Relaxed crystal structures

RbVP2S7 (C2), relaxed in r2SCAN+rVV10:
{"group": "C2", "cell": {"a": 8.588, "b": 9.573, "c": 6.433, "beta": 97.86}, "sites": [["Rb", "2a", 0, 0, 0], ["V", "2b", 0, 0.384, 0.5], ["P", "4c", 0.198, 0.7401, 0.585], ["S", "2b", 0, 0.8752, 0.5], ["S", "4c", 0.1323, 0.5675, 0.7286], ["S", "4c", 0.1601, 0.3591, 0.2116], ["S", "4c", 0.1914, 0.2212, 0.6731]]}

VP2O7 (P21), relaxed in r2SCAN+rVV10:
{"group": "P2_1", "cell": {"a": 4.78, "b": 7.81, "c": 6.897, "beta": 106.94}, "sites": [["V", "2a", 0.212, 0.25, 0.2252], ["P", "2a", 0.7764, 0.4795, 0.4023], ["P", "2a", 0.3982, 0.57, 0.0116], ["O", "2a", 0.5958, 0.6124, 0.236], ["O", "2a", 0.5862, 0.3249, 0.408], ["O", "2a", 0.0449, 0.4281, 0.3377], ["O", "2a", 0.87, 0.5802, 0.5964], ["O", "2a", 0.2747, 0.3919, 0.0145], ["O", "2a", 0.1655, 0.7069, 0.9628], ["O", "2a", 0.5974, 0.5751, 0.874]]}

VPO4·H2O (C2/c), relaxed in r2SCAN+rVV10:
{"group": "C2/c", "cell": {"a": 6.645, "b": 7.827, "c": 7.481, "beta": 118.06}, "sites": [["V", "4b", 0, 0.5, 0], ["P", "4e", 0, 0.1683, 0.25], ["O", "8f", 0.1853, 0.0566, 0.4111], ["O", "8f", 0.1098, 0.2814, 0.15], ["O", "4e", 0, 0.6331, 0.25], ["H", "8f", 0.1395, 0.7081, 0.2999]]}

V2O(PO4) (I41/amd), relaxed in r2SCAN+rVV10:
{"group": "I4_1/amd", "origin": 2, "cell": {"a": 5.384, "c": 12.29}, "sites": [["V", "8c", 0, 0, 0], ["P", "4b", 0, 0.25, 0.375], ["O", "4a", 0, 0.75, 0.125], ["O", "16h", 0, 0.0112, 0.3071]]}

V2PO4N (Cc), relaxed in r2SCAN+rVV10:
{"group": "Cc", "cell": {"a": 7.519, "b": 7.518, "c": 7.168, "beta": 120.86}, "sites": [["V", "4a", 0, -0.0021, 0.25], ["V", "4a", 0.2405, 0.7563, 0.2473], ["P", "4a", 0.4872, 0.8818, -0.0056], ["O", "4a", -0.0171, 0.874, -0.0098], ["N", "4a", 0.2934, 1.0096, 0.8696], ["O", "4a", 0.5287, 0.7628, 0.8455], ["O", "4a", 0.4495, 0.7554, 0.1414], ["O", "4a", 0.6842, 0.9971, 0.1287]]}

VPO4 (Pmn21), relaxed in r2SCAN+rVV10:
{"group": "Pmn2_1", "cell": {"a": 5.677, "b": 4.744, "c": 4.551}, "sites": [["V", "2a", 0, 0.0539, 0.98], ["P", "2a", 0, 0.653, 0.4127], ["O", "2a", 0, 0.6868, 0.7409], ["O", "2a", 0, 0.3618, 0.2903], ["O", "4b", 0.2095, 0.8338, 0.2778]]}

VP2S6 (Fdd2), relaxed in r2SCAN+rVV10:
{"group": "Fdd2", "cell": {"a": 7.265, "b": 9.935, "c": 20.248}, "sites": [["V", "8a", 0, 0, 0], ["P", "16b", 0.1251, 0.9417, 0.1729], ["S", "16b", 0.2412, 0.989, 0.0855], ["S", "16b", 0.2681, 0.0074, 0.253], ["S", "16b", 0.0107, 0.7508, 0.1803]]}

V2PO4N (Fdd2), relaxed in r2SCAN+rVV10:
{"group": "Fdd2", "cell": {"a": 7.534, "b": 12.593, "c": 7.532}, "sites": [["V", "16b", 0.1201, 0.1159, 0], ["P", "8a", 0, 0, 0.3811], ["O", "16b", 0.1181, 0.4314, 0.0015], ["O", "16b", 0.1235, 0.0639, 0.2613], ["N", "8a", 0, 0, 0.9144]]}

CuVO(PO4) (Cc), relaxed in r2SCAN+rVV10:
{"group": "Cc", "cell": {"a": 6.853, "b": 7.987, "c": 7.071, "beta": 115.39}, "sites": [["V", "4a", 0, 0.9929, 0.222], ["Cu", "4a", 0.4191, 0.7991, 0.4101], ["P", "4a", 0.5093, 0.8429, -0.0055], ["O", "4a", 0.0059, 0.9213, -0.0112], ["O", "4a", 0.328, 0.9633, 0.8522], ["O", "4a", 0.5872, 0.7315, 0.8631], ["O", "4a", 0.4234, 0.7313, 0.1197], ["O", "4a", 0.692, 0.9552, 0.1391]]}

MnVO(PO4) (C2/c), relaxed in r2SCAN+rVV10:
{"group": "C2/c", "cell": {"a": 6.542, "b": 8.262, "c": 6.953, "beta": 113.22}, "sites": [["Mn", "4e", 0, 0.3233, 0.25], ["V", "4a", 0, 0, 0], ["P", "4e", 0, 0.6686, 0.25], ["O", "4e", 0, 0.0842, 0.25], ["O", "8f", 0.1115, 0.2256, 0.6362], ["O", "8f", 0.1677, 0.4477, 0.9084]]}

VPSO7 (P21), relaxed in r2SCAN+rVV10:
{"group": "P2_1", "cell": {"a": 4.813, "b": 8.099, "c": 6.932, "beta": 108.85}, "sites": [["V", "2a", 0.2134, 0.25, 0.2152], ["S", "2a", 0.7904, 0.4853, 0.4], ["P", "2a", 0.3921, 0.5651, -0.0004], ["O", "2a", 0.6012, 0.6086, 0.2358], ["O", "2a", 0.6089, 0.3425, 0.4095], ["O", "2a", 0.0452, 0.4411, 0.3407], ["O", "2a", 0.879, 0.5829, 0.5838], ["O", "2a", 0.273, 0.3951, 0.0038], ["O", "2a", 0.1704, 0.7034, 0.9641], ["O", "2a", 0.588, 0.5736, 0.8669]]}
